Relaxed surfaces of BaCdPF (R-3m)

Miller indices refer to the conventional cell with roughly a = 4.4 Å, c = 33.3 Å. A slab's termination, or an adsorbate's site, needn't be the most stable one. Unless it was free, the lattice is the bulk crystal's, which may come from another functional.

A (0001) slab (2 Ba, 2 Cd, 2 F and 2 P atoms), relaxed in r2SCAN:
8
Lattice="4.3976 0 0 -2.1988 3.8084 0 0 0 25.3022" pbc="T T F"
F 0 0 8.001
Ba 0 2.539 8.832
P 2.199 1.269 10.871
Cd 0 0 11.669
Cd 2.199 1.269 13.633
P 0 0 14.431
Ba 0 2.539 16.47
F 2.199 1.269 17.301

A (10-14) slab (6 Ba, 6 Cd, 6 F and 6 P atoms), relaxed in r2SCAN:
24
Lattice="4.3976 0 0 0 12.3398 0 0 0 24.7171" pbc="T T F"
F 0 12.134 8.126
Cd 0 6.012 8.436
Ba 2.199 1.1 8.699
P 2.199 7.325 8.662
P 0 3.501 9.024
Ba 0 9.672 9.03
F 2.199 11.023 9.815
Cd 2.199 4.581 9.998
Cd 2.199 7.572 11.311
F 2.199 1.3 11.357
P 0 8.822 12.136
Ba 0 2.684 12.223
Ba 2.199 11.223 12.494
P 2.199 5.085 12.581
F 0 0.267 13.36
Cd 0 6.335 13.406
Cd 0 9.326 14.719
F 0 2.884 14.902
Ba 2.199 4.235 15.687
P 2.199 10.406 15.693
Ba 0 0.467 16.018
P 0 6.582 16.056
Cd 2.199 7.895 16.281
F 2.199 1.773 16.591

A (10-17) slab (8 Ba, 8 Cd, 8 F and 8 P atoms), relaxed in r2SCAN:
32
Lattice="4.3976 0 0 -2.1988 14.3336 0 0 0 26.9932" pbc="T T F"
Ba 0 8.918 8.247
Cd 0 5.275 8.433
P 2.199 6.608 8.356
F 2.199 10.326 8.542
P 0 3.019 9.633
F 2.199 13.621 9.636
Ba 2.199 0.631 9.877
Cd 2.199 4.302 10.319
Cd 2.199 7.5 10.891
Ba 2.199 11.379 10.986
P 0 8.92 11.374
F 0 12.848 11.501
F 2.199 1.452 12.412
P 2.199 5.401 12.702
Ba 0 2.998 12.941
Cd 0 6.784 13.172
Cd 0 9.911 13.821
Ba 0 13.697 14.053
P 2.199 11.294 14.291
F 0 0.909 14.581
F 0 3.847 15.492
P 0 7.775 15.619
Ba 2.199 5.316 16.008
Cd 2.199 9.195 16.102
Cd 2.199 12.393 16.674
Ba 0 1.73 17.116
F 2.199 3.073 17.357
P 0 13.675 17.36
F 2.199 6.369 18.451
P 2.199 10.087 18.638
Cd 0 11.42 18.56
Ba 0 7.776 18.746
